Relaxed structures from a DFT study of these cases:
- the reaction O-H* + Hf(NMe2)4 → O-Hf(NMe2)3* + HNMe2 (Hf(NMe2)4 = tetrakis(dimethylamido)hafnium) at a full inhibitor layer of acetic acid (bound by AcOH + OH* → C2H3O2* + H2O; 4.1 per nm²), less one molecule per cell, on amorphous TiO2 with 4.1 OH per nm²
- the reaction [C2H3O2]* + Hf(NMe2)4 → NMe2* + [C2H3O2]Hf(NMe2)3* (Hf(NMe2)4 = tetrakis(dimethylamido)hafnium) at a full inhibitor layer of acetic acid (bound by AcOH + OH* → C2H3O2* + H2O; 4.1 per nm²), less one molecule per cell, on amorphous TiO2 with 4.1 OH per nm²
- the reaction [C2H3O2]* + Hf(NMe2)4 → NMe2* + [C2H3O2]Hf(NMe2)3* (Hf(NMe2)4 = tetrakis(dimethylamido)hafnium) at a full inhibitor layer of acetic acid (bound by AcOH + OH* → C2H3O2* + H2O; 4.1 per nm²) on amorphous TiO2 with 4.1 OH per nm²
- tetrakis(dimethylamido)hafnium adsorbed on a full inhibitor layer of acetic acid (bound by AcOH + OH* → C2H3O2* + H2O; 4.1 per nm²) on amorphous TiO2 with 4.1 OH per nm²
- tetrakis(dimethylamido)hafnium adsorbed on a full inhibitor layer of acetic acid (bound by AcOH + OH* → C2H3O2* + H2O; 4.1 per nm²), less one molecule per cell, on amorphous TiO2 with 4.1 OH per nm²

They can include metastable forms and reference structures, such as a clean host or a free molecule. Learned potentials proposed many of the starting structures, and made any amorphous part.

A slab (C16H33HfN3O80Ti36), relaxed in r2SCAN+rVV10 with the first 47 atoms held:
169
Lattice="13 0 0 -6.5 11.2583 0 0 0 30" pbc="T T F"
O 7.145 3.862 6
O -3.152 5.491 6.403
O 4.19 3.112 6.476
O 3.922 0.177 6.751
Ti 8.773 4.061 6.781
O -2.293 8.465 6.923
O 9.6 2.466 7.042
Ti 5.65 3.967 7.07
Ti -2.344 6.75 7.475
Ti 3.905 1.723 7.724
O 5.365 5.664 7.66
Ti -2.189 10.043 7.885
O -0.652 6.258 7.987
Ti 9.406 1.253 8.396
O 8.118 4.448 8.43
O 4.618 8.38 8.356
O 4.009 11.092 8.418
O 5.609 2.754 8.466
O 7.615 0.843 8.588
O 2.293 1.978 8.579
O -0.467 9.516 8.633
O -3.709 9.711 8.83
Ti 5.281 6.845 9.042
O 4.681 0.531 9.054
O -3.212 6.684 9.059
O 7.301 7.459 9.077
O 1.489 4.777 9.332
O 6.505 10.214 9.357
Ti 4.756 9.804 9.48
Ti 6.247 1.338 9.596
Ti 8.244 5.801 9.605
Ti 0.101 5.889 9.558
Ti -5.105 9.102 9.731
O 9.809 2.031 9.945
O 3.756 6.204 9.909
Ti 1.299 1.832 10.098
Ti 0.307 9.35 10.187
O 2.165 9.78 10.227
O -0.526 1.768 10.281
O 6.402 5.481 10.282
O 0.693 7.411 10.531
Ti 2.87 4.807 10.566
O -1.097 5.112 10.661
O 4.293 3.589 10.766
O 5.373 8.192 10.752
O -0.17 11.157 10.923
O 1.778 0.325 10.963
O 8.954 4.965 11.122
Ti 10.96 1.416 11.19
O 6.765 2.584 11.183
O 4.355 10.737 11.241
O 1.824 3.09 11.313
O -1.355 8.938 11.303
O -4.375 8.71 11.399
Ti 5.788 4.274 11.452
Ti -2.413 4.824 11.855
Ti 2.647 10.199 11.929
O 1.955 5.507 12.099
O 8.828 0.783 12.218
O 10.861 2.929 12.26
O 4.686 5.742 12.29
Ti 1.565 7.329 12.278
O 3.15 8.152 12.277
Ti -2.838 8.53 12.283
O 0.928 9.327 12.336
Ti 5.159 7.676 12.422
O -2.459 6.698 12.483
Ti 2.322 0.201 12.731
Ti -0.679 10.365 12.686
Ti 7.48 1.845 12.782
O -2.584 10.53 12.786
O 6.842 7.22 12.976
Ti 1.831 3.512 13.169
O 6.11 4.054 13.407
O 6.305 0.702 13.48
O 5.533 9.299 13.501
O 11.432 0.936 13.627
O 2.318 1.791 13.581
O 0.181 3.705 13.716
O -5.183 10.408 13.704
O -2.268 4.685 13.786
O -3.7 8.168 14.033
Ti 7.447 8.584 14.017
O 3.019 10.024 13.992
Ti -1.427 2.833 14.125
Ti 4.623 5.175 14.07
O 1.249 7.376 14.125
O -0.879 9.078 14.132
O 8.19 2.716 14.287
O 3.12 4.293 14.29
Ti -3 6.323 14.318
O 4.237 7.065 14.36
Ti 4.764 10.635 14.542
O 8.385 5.621 14.796
Ti 2.921 8.375 14.893
Ti 7.207 4.299 15.113
Ti -0.261 7.869 15.29
O -1.695 6.811 15.476
O 0.013 2.014 15.565
O 10.563 2.869 15.613
O 5.734 5.457 15.621
H 4.04 1.067 15.693
O 5.82 2.769 15.725
O 6.898 8.115 15.69
O 6.168 11.07 15.826
O 4.297 8.981 15.936
H -1.369 10.921 15.875
C 0.322 0.902 16.019
O 10.052 0.302 16.149
C 6.058 1.583 16.059
Ti 8.91 2.285 16.089
O 1.408 9.174 16.053
C 4.893 0.662 16.232
Ti 5.352 7.34 16.166
O 7.233 1.121 16.281
O 2.892 6.889 16.433
H -4.373 11.18 16.528
O 0.714 6.486 16.598
O 8.097 3.729 16.66
C 1.909 6.161 16.791
C 1.53 0.758 16.894
H 2.116 1.672 16.905
H 1.592 4.086 17.015
H -3.704 7.885 17.022
O -0.496 8.928 17.049
C 0.704 9.303 17.118
H 4.649 0.592 17.296
C 10.175 0.514 17.402
H 3.256 4.614 17.427
C 2.199 4.863 17.481
H -2.955 5.514 17.512
H 1.215 0.504 17.909
O 9.513 1.48 17.891
O 5.452 7.152 17.92
H 4.777 9.995 17.896
H 5.862 4.193 18.047
C -3.966 7.952 18.085
H -4.807 8.658 18.16
H 1.313 10.931 18.293
C 4.552 10.976 18.305
H 11.986 0.268 18.432
C 1.284 9.841 18.368
H 1.89 4.942 18.526
H 2.303 9.472 18.48
C -3.248 5.696 18.553
N 8.674 6.658 18.645
H -3.11 8.395 18.614
H 6.593 2.917 19.016
H 9.445 4.743 18.986
C 5.904 3.774 19.058
H -2.355 6.057 19.084
H 0.668 9.556 19.217
H 4.899 3.392 19.299
Hf 6.78 6.609 19.309
H 4.081 10.917 19.284
N 6.339 4.768 20.022
H 4.613 7.601 20.818
N 6.69 7.946 20.829
H -4.317 8.533 21.052
H 5.07 9.271 21.187
C 5.359 8.218 21.335
H -5.497 9.828 21.34
C 6.363 4.25 21.37
H 7.051 3.396 21.457
C 7.7 8.752 21.472
H 5.369 3.898 21.688
H 6.69 5.02 22.07
H 5.275 8 22.41
H 7.743 8.564 22.555

A slab (C10H16O80Ti36), relaxed in r2SCAN+rVV10 with the first 47 atoms held:
142
Lattice="13 0 0 -6.5 11.2583 0 0 0 27.5" pbc="T T F"
O 7.145 3.862 6
O -3.152 5.491 6.403
O 4.19 3.112 6.476
O 3.922 0.177 6.751
Ti 8.773 4.061 6.781
O -2.293 8.465 6.923
O 9.6 2.466 7.042
Ti 5.65 3.967 7.069
Ti -2.344 6.75 7.476
Ti 3.905 1.723 7.724
O 5.365 5.664 7.66
Ti -2.189 10.043 7.885
O -0.652 6.258 7.987
Ti 9.406 1.253 8.396
O 8.118 4.448 8.43
O 4.618 8.38 8.356
O 4.009 11.092 8.418
O 5.609 2.754 8.466
O 7.615 0.843 8.588
O 2.293 1.978 8.579
O -0.467 9.516 8.633
O -3.709 9.711 8.83
Ti 5.281 6.845 9.042
O 4.681 0.531 9.054
O -3.212 6.684 9.059
O 7.301 7.459 9.077
O 1.489 4.777 9.332
O 6.505 10.214 9.357
Ti 4.756 9.804 9.48
Ti 6.247 1.338 9.596
Ti 8.244 5.801 9.605
Ti 0.101 5.889 9.558
Ti -5.105 9.102 9.731
O 9.809 2.031 9.945
O 3.756 6.204 9.909
Ti 1.299 1.832 10.098
Ti 0.307 9.35 10.187
O 2.165 9.78 10.227
O -0.526 1.768 10.281
O 6.402 5.481 10.282
O 0.693 7.411 10.531
Ti 2.87 4.807 10.566
O -1.097 5.112 10.661
O 4.293 3.589 10.766
O 5.373 8.192 10.752
O -0.17 11.157 10.923
O 1.778 0.325 10.963
O 8.952 4.964 11.122
Ti 10.959 1.412 11.189
O 6.765 2.586 11.186
O 4.357 10.732 11.241
O 1.827 3.09 11.311
O -1.358 8.936 11.303
O -4.372 8.705 11.396
Ti 5.787 4.276 11.456
Ti -2.416 4.822 11.852
Ti 2.649 10.184 11.926
O 1.954 5.508 12.1
O 8.828 0.77 12.224
O 3.151 8.148 12.224
O 10.852 2.927 12.255
O 4.684 5.757 12.292
Ti 1.571 7.332 12.28
Ti -2.838 8.527 12.284
O 0.927 9.322 12.336
Ti 5.15 7.686 12.421
O -2.463 6.694 12.488
Ti 2.321 0.199 12.731
Ti -0.679 10.363 12.686
Ti 7.483 1.837 12.78
O -2.585 10.527 12.789
O 6.84 7.227 12.982
Ti 1.823 3.512 13.167
O 6.092 4.063 13.411
O 6.301 0.698 13.478
O 5.533 9.297 13.513
O 11.42 0.929 13.615
O 2.304 1.787 13.582
O 0.167 3.711 13.694
O -5.182 10.394 13.694
O -2.281 4.677 13.784
O -3.707 8.163 14.035
Ti 7.449 8.578 14.023
O 3.014 9.986 14.002
Ti -1.44 2.835 14.118
Ti 4.607 5.187 14.07
O 1.269 7.392 14.143
O -0.874 9.071 14.133
O 8.176 2.716 14.284
O 3.108 4.296 14.29
Ti -3.011 6.313 14.319
O 4.213 7.081 14.374
Ti 4.757 10.638 14.541
O 8.369 5.612 14.787
Ti 2.898 8.382 14.96
Ti 7.186 4.297 15.12
Ti -0.268 7.855 15.29
O -0.006 2.032 15.537
O -1.695 6.794 15.467
O 10.55 2.858 15.604
O 5.721 5.472 15.613
H 4.029 1.056 15.66
O 5.806 2.77 15.722
O 6.898 8.084 15.715
H -1.375 10.917 15.841
O 6.184 11.084 15.804
C 0.312 0.929 16.007
C 6.045 1.581 16.043
O 4.316 8.98 15.958
O 10.051 0.283 16.122
Ti 8.897 2.284 16.091
O 1.411 9.186 16.135
C 4.881 0.654 16.202
Ti 5.353 7.348 16.164
O 7.219 1.119 16.264
O 2.897 6.899 16.484
O 0.718 6.489 16.606
O 8.089 3.728 16.662
H -4.463 11.172 16.731
H 2.133 1.702 16.814
C 1.908 6.163 16.818
C 1.49 0.834 16.928
O -0.549 8.914 17.021
H 1.552 4.097 17.067
C 0.632 9.329 17.146
H 4.63 0.577 17.264
C 10.137 0.456 17.386
H 3.24 4.595 17.428
C 2.189 4.864 17.507
O 9.498 1.436 17.874
H 1.126 0.792 17.958
O 5.406 7.156 17.97
H 4.221 9.787 18.076
H 5.49 10.963 18.068
H 1.272 11.003 18.242
C 4.43 10.834 18.286
H 6.253 7.085 18.423
C 1.097 9.939 18.411
H 1.915 4.96 18.56
H 2.038 9.479 18.711
H 0.344 9.808 19.182
H 4.225 11.093 19.321

A slab (C18H40HfN4O80Ti36), relaxed in r2SCAN+rVV10 with the first 47 atoms held:
179
Lattice="13 0 0 -6.5 11.2583 0 0 0 30" pbc="T T F"
O 7.145 3.862 6
O -3.152 5.491 6.403
O 4.19 3.112 6.476
O 3.922 0.177 6.751
Ti 8.773 4.061 6.781
O -2.293 8.465 6.923
O 9.6 2.466 7.042
Ti 5.65 3.967 7.07
Ti -2.344 6.75 7.475
Ti 3.905 1.723 7.724
O 5.365 5.664 7.66
Ti -2.189 10.043 7.885
O -0.652 6.258 7.987
Ti 9.406 1.253 8.396
O 8.118 4.448 8.43
O 4.618 8.38 8.356
O 4.009 11.092 8.418
O 5.609 2.754 8.466
O 7.615 0.843 8.588
O 2.293 1.978 8.579
O -0.467 9.516 8.633
O -3.709 9.711 8.83
Ti 5.281 6.845 9.042
O 4.681 0.531 9.054
O -3.212 6.684 9.059
O 7.301 7.459 9.077
O 1.489 4.777 9.332
O 6.505 10.214 9.357
Ti 4.756 9.804 9.48
Ti 6.247 1.338 9.596
Ti 8.244 5.801 9.605
Ti 0.101 5.889 9.558
Ti -5.105 9.102 9.731
O 9.809 2.031 9.945
O 3.756 6.204 9.909
Ti 1.299 1.832 10.098
Ti 0.307 9.35 10.187
O 2.165 9.78 10.227
O -0.526 1.768 10.281
O 6.402 5.481 10.282
O 0.693 7.411 10.531
Ti 2.87 4.807 10.566
O -1.097 5.112 10.661
O 4.293 3.589 10.766
O 5.373 8.192 10.752
O -0.17 11.157 10.923
O 1.778 0.325 10.963
O 6.77 2.596 11.109
O 8.994 4.981 11.121
Ti 10.952 1.4 11.194
O 4.404 10.709 11.24
O 1.808 3.087 11.322
O -1.313 8.946 11.302
Ti 5.769 4.269 11.448
O -4.379 8.708 11.384
Ti -2.39 4.78 11.868
Ti 2.699 10.087 11.916
O 1.93 5.495 12.104
O 8.911 0.664 12.19
O 3.166 8.098 12.219
Ti -2.826 8.571 12.227
O 10.843 2.908 12.286
O 4.694 5.75 12.332
Ti 1.563 7.33 12.32
O -2.37 6.722 12.446
Ti 5.165 7.693 12.426
O 0.963 9.317 12.352
Ti 7.539 1.757 12.62
Ti 2.376 0.269 12.708
Ti -0.64 10.389 12.721
O -2.548 10.547 12.758
O 6.865 7.282 12.91
Ti 1.737 3.528 13.184
O 5.94 3.938 13.416
O 6.361 0.704 13.495
O 5.545 9.305 13.536
O 2.329 1.832 13.606
O -5.164 10.464 13.611
O 11.331 0.927 13.679
O 8.277 2.915 13.772
O 0.103 3.584 13.78
O -2.257 4.697 13.841
Ti 7.463 8.663 13.933
O -3.649 8.247 13.956
Ti 4.582 5.136 14.098
Ti -2.944 6.419 14.203
O 1.279 7.382 14.174
O -0.777 9.188 14.217
O 3.094 9.784 14.191
Ti 11.366 2.823 14.264
O 3.043 4.327 14.315
O 8.344 5.746 14.348
O 4.375 7.026 14.499
Ti 4.763 10.664 14.59
Ti 7.452 4.285 14.677
Ti 3.022 8.231 15.203
Ti -0.225 7.899 15.313
O -1.729 6.938 15.426
H 4.581 0.814 15.609
O 5.825 5.265 15.615
O 7.01 8.223 15.635
O -0.229 2.047 15.724
O 10.238 2.784 15.676
H -0.55 10.945 15.746
O 6.333 11.066 15.716
C 0.301 0.957 16.023
C 5.403 0.479 16.239
Ti 5.654 7.195 16.208
O 10.311 0.024 16.275
H 2.31 1.575 16.303
O 4.375 8.616 16.325
O 1.46 9.023 16.304
O 7.953 4.085 16.432
O 0.476 6.304 16.529
O 2.669 6.567 16.459
C 6.294 1.628 16.576
H 1.347 3.789 16.606
H 8.94 6.027 16.593
O 7.523 1.445 16.749
O 5.701 2.754 16.728
H -2.034 5.069 16.721
C 1.631 5.875 16.714
C 1.571 0.965 16.826
H -4.147 7.76 16.983
H -4.552 11.212 16.963
H 4.981 0.093 17.173
Ti 9.153 2.83 17.23
O -0.509 8.806 17.171
H -0.692 4.097 17.294
C 1.83 4.503 17.276
C 0.681 9.174 17.316
H 2.885 4.259 17.387
C 8.673 6.746 17.357
C 10.417 0.192 17.515
C -1.601 4.619 17.606
H 3.946 6.218 17.595
Hf 6.224 4.557 17.725
H 1.385 1.432 17.796
O 4.895 6.324 17.796
N 7.279 6.567 17.76
H 5.746 10.411 17.882
O 9.771 1.106 18.112
H 1.326 4.43 18.242
H -3.65 6.586 18.206
H 4.224 2.021 18.344
N 10.493 3.703 18.253
H -1.315 5.44 18.278
C 4.792 10.584 18.375
H 1.456 10.817 18.363
H 7.259 8.565 18.48
H 4.33 9.602 18.482
C 1.182 9.779 18.569
C 7.069 7.544 18.841
N 7.718 3.373 18.948
H 2.085 9.258 18.889
H 6.691 1.518 19.063
N 4.747 3.922 19.067
C 4.055 2.662 19.207
H 6.062 7.498 19.245
H 2.967 2.823 19.293
H 0.42 9.737 19.343
H -1.016 2.765 19.388
H 4.924 11.045 19.351
C 11.011 3.266 19.524
H 8.748 5.147 19.487
C 7.216 2.225 19.705
H 7.783 7.363 19.655
C 8.139 4.37 19.942
H 10.34 2.558 20.006
H 4.354 2.113 20.114
H 8.045 1.688 20.188
H -1.824 4.116 20.202
C 4.364 4.78 20.173
H 3.283 5.003 20.161
H 4.892 5.735 20.151
H 7.267 4.836 20.436
H 6.518 2.541 20.489
H 8.726 3.912 20.747
H 4.577 4.303 21.143
